Relaxed crystal structures

Hf3NbO (Pm-3m), relaxed in r2SCAN:
{"group": "Pm-3m", "cell": {"a": 4.438}, "sites": [["Hf", "3c", 0, 0.5, 0.5], ["Nb", "1a", 0, 0, 0], ["O", "1b", 0.5, 0.5, 0.5]]}

Hf3Ru2Sn2 (I4/mmm), relaxed in r2SCAN:
{"group": "I4/mmm", "cell": {"a": 3.192, "c": 27.722}, "sites": [["Hf", "2a", 0, 0, 0], ["Hf", "4e", 0, 0, 0.1175], ["Ru", "4e", 0, 0, 0.4409], ["Sn", "4e", 0, 0, 0.3023]]}

Hf3Os2Au2 (I4/mmm), relaxed in r2SCAN:
{"group": "I4/mmm", "cell": {"a": 3.323, "c": 22.167}, "sites": [["Hf", "2a", 0, 0, 0], ["Hf", "4e", 0, 0, 0.1437], ["Os", "4e", 0, 0, 0.4274], ["Au", "4e", 0, 0, 0.2859]]}

Hf3Os2Bi2 (I4/mmm), relaxed in r2SCAN:
{"group": "I4/mmm", "cell": {"a": 3.212, "c": 30.306}, "sites": [["Hf", "2a", 0, 0, 0], ["Hf", "4e", 0, 0, 0.1079], ["Os", "4e", 0, 0, 0.4454], ["Bi", "4e", 0, 0, 0.3136]]}

Hf3Os2Sb2 (I4/mmm), relaxed in r2SCAN:
{"group": "I4/mmm", "cell": {"a": 3.181, "c": 29.928}, "sites": [["Hf", "2a", 0, 0, 0], ["Hf", "4e", 0, 0, 0.1102], ["Os", "4e", 0, 0, 0.4445], ["Sb", "4e", 0, 0, 0.3141]]}

Hf3Os2AgBi (I4/mmm), relaxed in r2SCAN:
{"group": "I4/mmm", "cell": {"a": 4.499, "c": 28.007}, "sites": [["Hf", "4c", 0, 0.5, 0], ["Hf", "8g", 0, 0.5, 0.1178], ["Os", "4e", 0, 0, 0.0594], ["Os", "4e", 0, 0, 0.44], ["Bi", "4e", 0, 0, 0.1986], ["Ag", "4e", 0, 0, 0.3065]]}

Hf3Os2AuBi (I4/mmm), relaxed in r2SCAN:
{"group": "I4/mmm", "cell": {"a": 4.488, "c": 27.972}, "sites": [["Hf", "4c", 0, 0.5, 0], ["Hf", "8g", 0, 0.5, 0.1185], ["Os", "4e", 0, 0, 0.0602], ["Os", "4e", 0, 0, 0.4405], ["Bi", "4e", 0, 0, 0.2055], ["Au", "4e", 0, 0, 0.3146]]}

Hf3Os2GaBi (I4/mmm), relaxed in r2SCAN:
{"group": "I4/mmm", "cell": {"a": 4.52, "c": 27.113}, "sites": [["Hf", "4c", 0, 0.5, 0], ["Hf", "8g", 0, 0.5, 0.121], ["Os", "4e", 0, 0, 0.061], ["Os", "4e", 0, 0, 0.439], ["Bi", "4e", 0, 0, 0.2039], ["Ga", "4e", 0, 0, 0.3109]]}

Hf3Os2InBi (I4/mmm), relaxed in r2SCAN:
{"group": "I4/mmm", "cell": {"a": 4.552, "c": 27.91}, "sites": [["Hf", "4c", 0, 0.5, 0], ["Hf", "8g", 0, 0.5, 0.1168], ["Os", "4e", 0, 0, 0.0591], ["Os", "4e", 0, 0, 0.4409], ["Bi", "4e", 0, 0, 0.1987], ["In", "4e", 0, 0, 0.3077]]}

Hf3Ga2B4 (P-3m1), relaxed in revTPSS:
{"group": "P-3m1", "cell": {"a": 3.121, "c": 13.612}, "sites": [["Hf", "1a", 0, 0, 0], ["Hf", "2c", 0, 0, 0.2513], ["B", "2d", "1/3", "2/3", 0.1273], ["B", "2d", "1/3", "2/3", 0.8722], ["Ga", "2d", "1/3", "2/3", 0.4217]]}

Hf3Os2AgBi (P4/nmm), relaxed in r2SCAN:
{"group": "P4/nmm", "origin": 1, "cell": {"a": 4.499, "c": 13.99}, "sites": [["Hf", "2a", 0, 0, 0], ["Hf", "4f", 0, 0, 0.2359], ["Os", "2c", 0, 0.5, 0.1188], ["Os", "2c", 0, 0.5, 0.8796], ["Bi", "2c", 0, 0.5, 0.3982], ["Ag", "2c", 0, 0.5, 0.6131]]}

Hf3Os2AuIn (Cmmm), relaxed in revTPSS:
{"group": "Cmmm", "cell": {"a": 4.478, "b": 25.575, "c": 4.446}, "sites": [["Hf", "2b", 0.5, 0, 0], ["Hf", "2d", 0, 0, 0.5], ["Hf", "4i", 0, 0.3709, 0], ["Hf", "4j", 0, 0.1289, 0.5], ["Os", "4i", 0, 0.0653, 0], ["Os", "4j", 0, 0.4353, 0.5], ["In", "4i", 0, 0.2138, 0], ["Au", "4j", 0, 0.2929, 0.5]]}

Hf3Os2AuHg (Cmmm), relaxed in revTPSS:
{"group": "Cmmm", "cell": {"a": 4.503, "b": 24.795, "c": 4.493}, "sites": [["Hf", "2b", 0.5, 0, 0], ["Hf", "2d", 0, 0, 0.5], ["Hf", "4i", 0, 0.368, 0], ["Hf", "4j", 0, 0.1325, 0.5], ["Os", "4i", 0, 0.0668, 0], ["Os", "4j", 0, 0.4336, 0.5], ["Hg", "4i", 0, 0.214, 0], ["Au", "4j", 0, 0.291, 0.5]]}

Hf3Os2AuHg (Cmmm), relaxed in r2SCAN:
{"group": "Cmmm", "cell": {"a": 4.523, "b": 25.143, "c": 4.511}, "sites": [["Hf", "2b", 0.5, 0, 0], ["Hf", "2d", 0, 0, 0.5], ["Hf", "4i", 0, 0.3691, 0], ["Hf", "4j", 0, 0.1313, 0.5], ["Os", "4i", 0, 0.0665, 0], ["Os", "4j", 0, 0.4341, 0.5], ["Hg", "4i", 0, 0.2139, 0], ["Au", "4j", 0, 0.2939, 0.5]]}

Hf3Os2Au2 (R3), relaxed in r2SCAN:
{"group": "R3", "cell": {"a": 12.386, "c": 5.628}, "sites": [["Hf", "9b", 0.0508, 0.2182, 0.235], ["Hf", "9b", 0.9581, 0.7681, 0.8345], ["Os", "9b", 0.2536, 0.2007, 0.3418], ["Au", "9b", 0.7436, 0.7894, 0.7338], ["Os", "3a", 0, 0, 0.0405], ["Au", "3a", 0, 0, 0.5463]]}

Hf3Os2Au2 (P4/mmm), relaxed in r2SCAN:
{"group": "P4/mmm", "cell": {"a": 3.303, "c": 22.505}, "sites": [["Hf", "1a", 0, 0, 0], ["Os", "2h", 0.5, 0.5, 0.0714], ["Hf", "2g", 0, 0, 0.1418], ["Os", "2h", 0.5, 0.5, 0.2146], ["Hf", "2g", 0, 0, 0.2848], ["Au", "2h", 0.5, 0.5, 0.3563], ["Au", "2g", 0, 0, 0.4283], ["Hf", "1d", 0.5, 0.5, 0.5]]}
